Relaxed surfaces of Pt3Se4 (R-3m)

Miller indices refer to the conventional cell with roughly a = 3.8 Å, c = 35.6 Å. A slab's termination, or an adsorbate's site, needn't be the most stable one. Unless it was free, the lattice is the bulk crystal's, which may come from another functional.

A (0001) slab with C added as an adsorbate (1 C, 9 Pt and 12 Se atoms), relaxed in r2SCAN+rVV10 with the first 12 atoms held:
22
Lattice="0 6.4794 0 -5.6113 3.2397 0 0 0 23.2135" pbc="T T F"
Se 0 0 5.856
Se -1.87 3.24 5.856
Se -3.741 6.479 5.856
Pt -1.87 1.08 7.155
Pt -3.741 4.32 7.155
Pt 0 4.32 7.155
Se -3.741 2.16 8.443
Se 0 2.16 8.443
Se -1.87 5.399 8.443
Se 0 0 10.993
Se -1.87 3.24 10.993
Se -3.741 6.479 10.993
Pt -1.874 1.092 12.156
Pt -3.737 4.331 12.156
Pt 0 4.271 12.167
Pt 0 2.112 13.795
Pt -1.747 5.468 13.769
Pt -3.865 8.708 13.769
C 0 6.37 14.347
Se -1.928 3.3 14.851
Se -3.684 6.539 14.851
Se 0 0.741 15.972

A (0001) slab (9 Pt and 12 Se atoms), relaxed in r2SCAN+rVV10 with the first 12 atoms held:
21
Lattice="0 6.4794 0 -5.6113 3.2397 0 0 0 23.2135" pbc="T T F"
Se 0 0 5.856
Se -1.87 3.24 5.856
Se -3.741 6.479 5.856
Pt -1.87 1.08 7.155
Pt -3.741 4.32 7.155
Pt 0 4.32 7.155
Se -3.741 2.16 8.443
Se 0 2.16 8.443
Se -1.87 5.399 8.443
Se 0 0 10.993
Se -1.87 3.24 10.993
Se -3.741 6.479 10.993
Pt -1.869 1.079 12.124
Pt -3.742 4.319 12.124
Pt 0 4.321 12.128
Pt -3.74 2.159 13.733
Pt 0 2.16 13.735
Pt -1.871 5.399 13.733
Se -1.871 3.24 14.865
Se -3.741 6.48 14.865
Se 0 6.477 14.862

A (0001) slab with CH3 added as an adsorbate (1 C, 3 H, 9 Pt and 12 Se atoms), relaxed in r2SCAN+rVV10 with the first 12 atoms held:
25
Lattice="0 6.4794 0 -5.6113 3.2397 0 0 0 23.2135" pbc="T T F"
Se 0 0 5.856
Se -1.87 3.24 5.856
Se -3.741 6.479 5.856
Pt -1.87 1.08 7.155
Pt -3.741 4.32 7.155
Pt 0 4.32 7.155
Se -3.741 2.16 8.443
Se 0 2.16 8.443
Se -1.87 5.399 8.443
Se 0 0 10.993
Se -1.87 3.24 10.993
Se -3.741 6.479 10.993
Pt -1.874 1.082 12.129
Pt -3.737 4.321 12.129
Pt 0 4.316 12.129
Pt 0 2.208 13.724
Pt -1.912 5.375 13.727
Pt -3.7 8.615 13.727
Se 0 0.002 14.734
Se -1.871 3.238 14.909
Se -3.74 6.477 14.911
C -5.609 3.262 16.701
H -0.899 0.542 17.018
H -4.711 3.789 17.016
H -5.605 8.706 17.033

A (0001) slab with CH3 added as an adsorbate (1 C, 3 H, 9 Pt and 12 Se atoms), relaxed in r2SCAN+rVV10 with the first 12 atoms held:
25
Lattice="0 6.4794 0 -5.6113 3.2397 0 0 0 23.2135" pbc="T T F"
Se 0 0 5.86
Se -1.87 3.24 5.86
Se -3.741 6.479 5.86
Pt -3.741 2.16 6.985
Pt 0 2.16 6.985
Pt -1.87 5.399 6.985
Pt -1.87 1.08 8.588
Pt -3.741 4.32 8.588
Pt 0 4.32 8.588
Se 0 0 9.721
Se -1.87 3.24 9.721
Se -3.741 6.479 9.721
Se -0.001 2.158 12.186
Se -1.868 5.401 12.188
Se -3.743 8.64 12.186
Pt -1.903 1.099 13.508
Pt -3.709 4.338 13.506
Pt 0 4.282 13.508
Se -5.61 3.24 14.686
Se -1.871 3.24 14.834
Se -3.741 6.478 14.834
C -5.602 3.245 16.655
H -0.887 0.526 16.981
H -4.7 3.766 16.968
H -5.599 8.687 16.981

A (0001) slab (9 Pt and 12 Se atoms), relaxed in HSE06+D4 with the first 12 atoms held:
21
Lattice="0 6.4794 0 -5.6113 3.2397 0 0 0 23.2135" pbc="T T F"
Se 0 0 5.856
Se -1.87 3.24 5.856
Se -3.741 6.479 5.856
Pt -1.87 1.08 7.155
Pt -3.741 4.32 7.155
Pt 0 4.32 7.155
Se -3.741 2.16 8.443
Se 0 2.16 8.443
Se -1.87 5.399 8.443
Se 0 0 10.993
Se -1.87 3.24 10.993
Se -3.741 6.479 10.993
Pt -1.87 1.08 12.094
Pt -3.741 4.32 12.094
Pt 0 4.32 12.094
Pt -3.741 2.16 13.648
Pt 0 2.16 13.648
Pt -1.87 5.399 13.648
Se 0 0 14.748
Se -1.87 3.24 14.748
Se -3.741 6.479 14.748

A (0001) slab with C added as an adsorbate (1 C, 9 Pt and 12 Se atoms), relaxed in HSE06+D4 with the first 12 atoms held:
22
Lattice="0 6.4794 0 -5.6113 3.2397 0 0 0 23.2135" pbc="T T F"
Se 0 0 5.856
Se -1.87 3.24 5.856
Se -3.741 6.479 5.856
Pt -1.87 1.08 7.155
Pt -3.741 4.32 7.155
Pt 0 4.32 7.155
Se -3.741 2.16 8.443
Se 0 2.16 8.443
Se -1.87 5.399 8.443
Se 0 0 10.993
Se -1.87 3.24 10.993
Se -3.741 6.479 10.993
Pt -1.869 1.091 12.126
Pt -3.743 4.33 12.126
Pt 0 4.273 12.11
Pt 0 2.164 13.706
Pt -1.733 5.466 13.694
Pt -3.878 8.706 13.694
C 0 6.266 14.353
Se -1.935 3.281 14.736
Se -3.677 6.521 14.736
Se 0 0.758 15.872

A (0001) slab with CH3 added as an adsorbate (1 C, 3 H, 9 Pt and 12 Se atoms), relaxed in HSE06+D4 with the first 12 atoms held:
25
Lattice="0 6.4794 0 -5.6113 3.2397 0 0 0 23.2135" pbc="T T F"
Se 0 0 5.856
Se -1.87 3.24 5.856
Se -3.741 6.479 5.856
Pt -1.87 1.08 7.155
Pt -3.741 4.32 7.155
Pt 0 4.32 7.155
Se -3.741 2.16 8.443
Se 0 2.16 8.443
Se -1.87 5.399 8.443
Se 0 0 10.993
Se -1.87 3.24 10.993
Se -3.741 6.479 10.993
Pt -1.884 1.088 12.098
Pt -3.727 4.328 12.098
Pt 0 4.304 12.098
Pt -3.712 2.143 13.641
Pt 0 2.193 13.64
Pt -1.899 5.383 13.641
Se 0 0 14.666
Se -1.87 3.239 14.776
Se -3.741 6.479 14.776
C -5.611 3.244 16.62
H -0.88 0.552 16.946
H -4.697 3.735 16.945
H -0.032 5.449 16.951

A (0001) slab with H added as an adsorbate (1 H, 9 Pt and 12 Se atoms), relaxed in r2SCAN+rVV10 with the first 12 atoms held:
22
Lattice="0 6.4794 0 -5.6113 3.2397 0 0 0 23.2135" pbc="T T F"
Se 0 0 5.856
Se -1.87 3.24 5.856
Se -3.741 6.479 5.856
Pt -1.87 1.08 7.155
Pt -3.741 4.32 7.155
Pt 0 4.32 7.155
Se -3.741 2.16 8.443
Se 0 2.16 8.443
Se -1.87 5.399 8.443
Se 0 0 10.993
Se -1.87 3.24 10.993
Se -3.741 6.479 10.993
Pt -1.876 1.083 12.13
Pt -3.735 4.323 12.13
Pt 0 4.313 12.13
Pt -3.691 2.131 13.725
Pt 0 2.217 13.725
Pt -1.92 5.371 13.725
Se 0 0 14.759
Se -1.87 3.24 14.905
Se -3.741 6.479 14.905
H 0 0 16.257

A (0001) slab with H added as an adsorbate (1 H, 9 Pt and 12 Se atoms), relaxed in r2SCAN+rVV10 with the first 12 atoms held:
22
Lattice="0 6.4794 0 -5.6113 3.2397 0 0 0 23.2135" pbc="T T F"
Se 0 0 5.856
Se -1.87 3.24 5.856
Se -3.741 6.479 5.856
Pt -1.87 1.08 7.155
Pt -3.741 4.32 7.155
Pt 0 4.32 7.155
Se -3.741 2.16 8.443
Se 0 2.16 8.443
Se -1.87 5.399 8.443
Se 0 0 10.993
Se -1.87 3.24 10.993
Se -3.741 6.479 10.993
Pt -1.899 1.103 12.133
Pt -3.729 4.323 12.163
Pt -5.607 7.544 12.164
H -1.193 7.072 13.561
Pt -5.585 5.39 13.786
Pt -1.852 5.369 13.795
Pt -3.744 8.637 13.772
Se -1.864 3.237 14.928
Se -3.751 6.466 14.926
Se -5.506 3.18 15.083

A (0001) slab with CO added as an adsorbate (1 C, 1 O, 9 Pt and 12 Se atoms), relaxed in r2SCAN+rVV10 with the first 12 atoms held:
23
Lattice="0 6.4794 0 -5.6113 3.2397 0 0 0 23.2135" pbc="T T F"
Se 0 0 5.856
Se -1.87 3.24 5.856
Se -3.741 6.479 5.856
Pt -1.87 1.08 7.155
Pt -3.741 4.32 7.155
Pt 0 4.32 7.155
Se -3.741 2.16 8.443
Se 0 2.16 8.443
Se -1.87 5.399 8.443
Se 0 0 10.993
Se -1.87 3.24 10.993
Se -3.741 6.479 10.993
Pt -1.87 1.08 12.119
Pt -3.741 4.319 12.132
Pt 0 4.32 12.132
Pt -0.004 2.157 13.736
Pt -1.873 5.41 13.734
Pt -3.733 8.632 13.734
Se -1.872 3.25 14.858
Se -3.748 6.475 14.871
Se -5.603 9.713 14.858
C -1.421 1.342 17.498
O -0.654 1.786 18.195

A (0001) slab with CO added as an adsorbate (1 C, 1 O, 9 Pt and 12 Se atoms), relaxed in r2SCAN+rVV10 with the first 12 atoms held:
23
Lattice="0 6.4794 0 -5.6113 3.2397 0 0 0 23.2135" pbc="T T F"
Se 0 0 5.86
Se -1.87 3.24 5.86
Se -3.741 6.479 5.86
Pt -3.741 2.16 6.985
Pt 0 2.16 6.985
Pt -1.87 5.399 6.985
Pt -1.87 1.08 8.588
Pt -3.741 4.32 8.588
Pt 0 4.32 8.588
Se 0 0 9.721
Se -1.87 3.24 9.721
Se -3.741 6.479 9.721
Se -3.741 2.162 12.299
Se -5.61 5.398 12.299
Se -1.872 5.397 12.299
Pt -1.87 1.08 13.584
Pt -3.741 4.319 13.59
Pt -0.001 4.318 13.584
Se -1.869 3.238 14.888
Se -3.74 6.483 14.884
Se -0.003 6.476 14.884
C -4.263 4.622 17.871
O -5.161 5.143 18.309

A (0001) slab with H added as an adsorbate (1 H, 9 Pt and 12 Se atoms), relaxed in HSE06+D4 with the first 12 atoms held:
22
Lattice="0 6.4794 0 -5.6113 3.2397 0 0 0 23.2135" pbc="T T F"
Se 0 0 5.856
Se -1.87 3.24 5.856
Se -3.741 6.479 5.856
Pt -1.87 1.08 7.155
Pt -3.741 4.32 7.155
Pt 0 4.32 7.155
Se -3.741 2.16 8.443
Se 0 2.16 8.443
Se -1.87 5.399 8.443
Se 0 0 10.993
Se -1.87 3.24 10.993
Se -3.741 6.479 10.993
Pt -1.887 1.09 12.097
Pt -3.724 4.329 12.097
Pt 0 4.3 12.097
Pt -3.707 2.14 13.638
Pt 0 2.199 13.638
Pt -1.905 5.38 13.638
Se 0 0 14.686
Se -1.87 3.24 14.767
Se -3.741 6.479 14.767
H 0 0 16.181

A (0001) slab with H added as an adsorbate (1 H, 9 Pt and 12 Se atoms), relaxed in HSE06+D4 with the first 12 atoms held:
22
Lattice="0 6.4794 0 -5.6113 3.2397 0 0 0 23.2135" pbc="T T F"
Se 0 0 5.856
Se -1.87 3.24 5.856
Se -3.741 6.479 5.856
Pt -1.87 1.08 7.155
Pt -3.741 4.32 7.155
Pt 0 4.32 7.155
Se -3.741 2.16 8.443
Se 0 2.16 8.443
Se -1.87 5.399 8.443
Se 0 0 10.993
Se -1.87 3.24 10.993
Se -3.741 6.479 10.993
Pt -1.897 1.106 12.1
Pt -3.722 4.327 12.132
Pt -5.609 7.535 12.129
H -1.187 7.06 13.528
Pt -5.598 5.393 13.698
Pt -1.857 5.384 13.709
Pt -3.752 8.641 13.677
Se -1.876 3.24 14.801
Se -3.759 6.471 14.801
Se -5.511 3.187 14.988

A (0001) slab (3 Pt and 4 Se atoms), relaxed in RPBE with the first 3 atoms held:
7
Lattice="3.7409 0 0 -1.8704 3.2397 0 0 0 23.2741" pbc="T T F"
Se 1.87 1.08 9.728
Se 0 0 12.217
Pt 0 2.16 13.375
Se 0 0 7.058
Pt 0 2.16 8.392
Pt 1.87 1.08 15.056
Se 0 0 16.225

A (0001) slab with C added as an adsorbate (1 C, 9 Pt and 12 Se atoms), relaxed in RPBE with the first 9 atoms held:
22
Lattice="0 6.4794 0 -5.6113 3.2397 0 0 0 23.2741" pbc="T T F"
Se 0 0 5.808
Se -1.87 3.24 5.808
Se -3.741 6.479 5.808
Pt -3.741 2.16 7.142
Pt 0 2.16 7.142
Pt -1.87 5.399 7.142
Se -1.87 1.08 8.478
Se -3.741 4.32 8.478
Se 0 4.32 8.478
Se -1.877 3.238 13.439
Se -3.746 6.474 13.439
Se -0.002 6.478 13.656
Pt -0.006 2.221 14.694
Pt -1.928 5.367 14.694
Pt -3.691 8.603 14.694
Pt -3.913 4.22 16.415
Pt -0.005 4.51 16.421
Pt -1.708 7.46 16.421
C 0 0 17.252
Se -1.877 3.238 17.428
Se -3.746 6.475 17.428
Se -0.012 6.472 19.069

A (0001) slab (9 Pt and 12 Se atoms), relaxed in RPBE with the first 9 atoms held:
21
Lattice="0 6.4794 0 -5.6113 3.2397 0 0 0 23.2741" pbc="T T F"
Se 0 0 5.808
Se -1.87 3.24 5.808
Se -3.741 6.479 5.808
Pt -3.741 2.16 7.142
Pt 0 2.16 7.142
Pt -1.87 5.399 7.142
Se -1.87 1.08 8.478
Se -3.741 4.32 8.478
Se 0 4.32 8.478
Se -5.374 3.376 13.778
Se -1.633 3.377 13.784
Se -3.504 6.616 13.784
Pt -3.505 2.297 14.95
Pt -5.375 5.535 14.95
Pt -1.633 5.537 14.95
Pt -1.635 1.217 16.637
Pt -3.504 4.456 16.637
Pt -5.375 7.695 16.637
Se -5.376 3.376 17.803
Se -1.635 3.376 17.806
Se -3.505 6.616 17.806

A (0001) slab with CH3 added as an adsorbate (1 C, 3 H, 9 Pt and 12 Se atoms), relaxed in RPBE with the first 9 atoms held:
25
Lattice="0 6.4794 0 -5.6113 3.2397 0 0 0 23.2741" pbc="T T F"
Se 0 0 5.808
Se -1.87 3.24 5.808
Se -3.741 6.479 5.808
Pt -3.741 2.16 7.142
Pt 0 2.16 7.142
Pt -1.87 5.399 7.142
Se -1.87 1.08 8.478
Se -3.741 4.32 8.478
Se 0 4.32 8.478
Se 0 0 13.267
Se -1.87 3.24 13.342
Se -3.741 6.479 13.342
Pt 0 2.149 14.483
Pt -3.75 2.165 14.483
Pt -1.861 5.405 14.483
Pt -1.924 1.111 16.152
Pt 0 4.258 16.152
Pt -3.687 4.351 16.152
Se 0 0 17.218
Se -1.87 3.24 17.376
Se -3.741 6.479 17.376
C 0 0 19.24
H -0.905 0.522 19.566
H -4.707 3.762 19.566
H 0 5.435 19.566

A (0001) slab with CH3 added as an adsorbate (1 C, 3 H, 9 Pt and 12 Se atoms), relaxed in RPBE with the first 12 atoms held:
25
Lattice="0 6.4794 0 -5.6113 3.2397 0 0 0 23.2741" pbc="T T F"
Se 0 0 5.799
Se -1.87 3.24 5.799
Se -3.741 6.479 5.799
Pt -1.87 1.08 6.968
Pt -3.741 4.32 6.968
Pt 0 4.32 6.968
Pt -3.741 2.16 8.65
Pt 0 2.16 8.65
Pt -1.87 5.399 8.65
Se 0 0 9.807
Se -1.87 3.24 9.807
Se -3.741 6.479 9.807
Se -1.906 1.104 14.564
Se -3.858 4.343 14.564
Se -0.076 4.414 14.565
Pt -3.774 2.183 15.921
Pt -0.076 2.255 15.921
Pt -1.988 5.423 15.921
Se -0.074 0.048 17.193
Se -1.946 3.287 17.261
Se -3.817 6.527 17.261
C -0.068 0.055 19.221
H -4.809 3.876 19.54
H -1.004 6.997 19.548
H -5.609 8.733 19.549

A (0001) slab with CH3 added as an adsorbate (1 C, 3 H, 9 Pt and 12 Se atoms), relaxed in RPBE with the first 9 atoms held:
25
Lattice="0 6.4794 0 -5.6113 3.2397 0 0 0 23.2741" pbc="T T F"
Se 0 0 5.808
Se -1.87 3.24 5.808
Se -3.741 6.479 5.808
Pt -3.741 2.16 7.142
Pt 0 2.16 7.142
Pt -1.87 5.399 7.142
Se -1.87 1.08 8.478
Se -3.741 4.32 8.478
Se 0 4.32 8.478
Se 0 0 13.192
Se -1.87 3.24 13.27
Se -3.741 6.479 13.271
Pt 0 2.148 14.41
Pt -3.751 2.166 14.41
Pt -1.86 5.406 14.41
Pt -1.926 1.112 16.073
Pt 0 4.255 16.073
Pt -3.685 4.352 16.073
Se 0 0 17.122
Se -1.87 3.24 17.298
Se -3.741 6.479 17.298
C 0 0 19.134
H -0.001 1.045 19.46
H -4.706 2.718 19.46
H -0.904 5.956 19.46

A (0001) slab with H added as an adsorbate (1 H, 9 Pt and 12 Se atoms), relaxed in RPBE with the first 9 atoms held:
22
Lattice="0 6.4794 0 -5.6113 3.2397 0 0 0 23.2741" pbc="T T F"
Se 0 0 5.808
Se -1.87 3.24 5.808
Se -3.741 6.479 5.808
Pt -3.741 2.16 7.142
Pt 0 2.16 7.142
Pt -1.87 5.399 7.142
Se -1.87 1.08 8.478
Se -3.741 4.32 8.478
Se 0 4.32 8.478
Se -1.763 3.246 13.311
Se -5.57 3.252 13.346
Se -3.661 6.441 13.324
Pt -3.622 2.137 14.473
Pt -5.538 5.413 14.542
Pt -1.814 5.383 14.545
H -4.372 9 15.946
Pt -1.792 1.072 16.217
Pt -3.691 4.322 16.235
Pt -5.557 7.567 16.236
Se -1.789 3.244 17.407
Se -3.669 6.458 17.403
Se -0.029 0.054 17.564

A (0001) slab with H added as an adsorbate (1 H, 9 Pt and 12 Se atoms), relaxed in RPBE with the first 9 atoms held:
22
Lattice="0 6.4794 0 -5.6113 3.2397 0 0 0 23.2741" pbc="T T F"
Se 0 0 5.808
Se -1.87 3.24 5.808
Se -3.741 6.479 5.808
Pt -3.741 2.16 7.142
Pt 0 2.16 7.142
Pt -1.87 5.399 7.142
Se -1.87 1.08 8.478
Se -3.741 4.32 8.478
Se 0 4.32 8.478
Se 0 0 13.28
Se -1.87 3.24 13.366
Se -3.741 6.479 13.366
Pt 0 2.147 14.505
Pt -3.752 2.166 14.505
Pt -1.859 5.406 14.505
Pt -1.937 1.119 16.173
Pt 0 4.242 16.173
Pt -3.674 4.358 16.173
Se 0 0 17.21
Se -1.87 3.24 17.408
Se -3.741 6.479 17.408
H 0 0 18.73

A (0001) slab with CO added as an adsorbate (1 C, 1 O, 9 Pt and 12 Se atoms), relaxed in RPBE with the first 9 atoms held:
23
Lattice="0 6.4794 0 -5.6113 3.2397 0 0 0 23.2741" pbc="T T F"
Se 0 0 5.808
Se -1.87 3.24 5.808
Se -3.741 6.479 5.808
Pt -3.741 2.16 7.142
Pt 0 2.16 7.142
Pt -1.87 5.399 7.142
Se -1.87 1.08 8.478
Se -3.741 4.32 8.478
Se 0 4.32 8.478
Se -4.052 6.083 13.529
Se -0.27 6.2 13.528
Se -2.207 2.93 13.623
Pt -0.366 1.878 14.835
Pt -2.178 5.095 14.806
Pt -4.105 8.311 14.857
Pt -4.081 4.021 16.339
Pt -2.131 7.257 16.53
Pt -0.41 3.979 16.557
C -4.077 7.24 16.592
Se -0.247 6.248 17.761
Se -3.904 5.832 17.978
Se -1.603 2.726 18.413
O -2.926 3.446 19.18

A (0001) slab with CO added as an adsorbate (1 C, 1 O, 9 Pt and 12 Se atoms), relaxed in RPBE with the first 9 atoms held:
23
Lattice="0 6.4794 0 -5.6113 3.2397 0 0 0 23.2741" pbc="T T F"
Se 0 0 5.808
Se -1.87 3.24 5.808
Se -3.741 6.479 5.808
Pt -3.741 2.16 7.142
Pt 0 2.16 7.142
Pt -1.87 5.399 7.142
Se -1.87 1.08 8.478
Se -3.741 4.32 8.478
Se 0 4.32 8.478
Se -1.888 3.247 13.111
Se -3.758 6.488 13.112
Se -0.017 6.488 13.111
Pt -0.017 2.168 14.278
Pt -1.887 5.408 14.276
Pt -3.758 8.648 14.278
Pt -3.757 4.329 15.962
Pt -0.017 4.328 15.963
Pt -1.888 7.567 15.962
Se -0.016 0.009 17.128
Se -1.888 3.247 17.128
Se -3.758 6.488 17.13
C -0.999 4.902 21.116
O -0.057 4.353 21.447

A (0001) slab with O2H added as an adsorbate (1 H, 2 O, 9 Pt and 12 Se atoms), relaxed in RPBE with the first 12 atoms held:
24
Lattice="0 6.4794 0 -5.6113 3.2397 0 0 0 23.2741" pbc="T T F"
Se 0 0 5.799
Se -1.87 3.24 5.799
Se -3.741 6.479 5.799
Pt -1.87 1.08 6.968
Pt -3.741 4.32 6.968
Pt 0 4.32 6.968
Pt -3.741 2.16 8.65
Pt 0 2.16 8.65
Pt -1.87 5.399 8.65
Se 0 0 9.807
Se -1.87 3.24 9.807
Se -3.741 6.479 9.807
Se -0.003 4.302 14.636
Se -3.782 4.358 14.667
Se -1.916 7.566 14.689
Pt -0.05 2.176 16.016
Pt -1.897 5.395 15.992
Pt -3.796 8.664 15.997
Se -1.931 3.254 17.327
Se -3.808 6.512 17.332
Se -0.053 6.493 17.331
O -4.868 6.563 19.284
O -4.141 7.168 20.326
H -4.434 8.104 20.285

A (0001) slab with O2H added as an adsorbate (1 H, 2 O, 9 Pt and 12 Se atoms), relaxed in RPBE with the first 9 atoms held:
24
Lattice="0 6.4794 0 -5.6113 3.2397 0 0 0 23.2741" pbc="T T F"
Se 0 0 5.808
Se -1.87 3.24 5.808
Se -3.741 6.479 5.808
Pt -3.741 2.16 7.142
Pt 0 2.16 7.142
Pt -1.87 5.399 7.142
Se -1.87 1.08 8.478
Se -3.741 4.32 8.478
Se 0 4.32 8.478
Se -0.007 6.477 13.212
Se -1.875 3.249 13.287
Se -3.751 6.487 13.288
Pt -0.008 2.146 14.43
Pt -3.756 2.174 14.439
Pt -1.87 5.415 14.44
Pt -1.933 1.12 16.123
Pt -0.008 4.252 16.106
Pt -3.697 4.36 16.118
Se -0.009 6.465 17.09
Se -1.884 3.249 17.344
Se -3.749 6.484 17.346
O -0.01 6.193 19.062
O -5.593 4.21 19.771
H -0.933 1.107 19.963
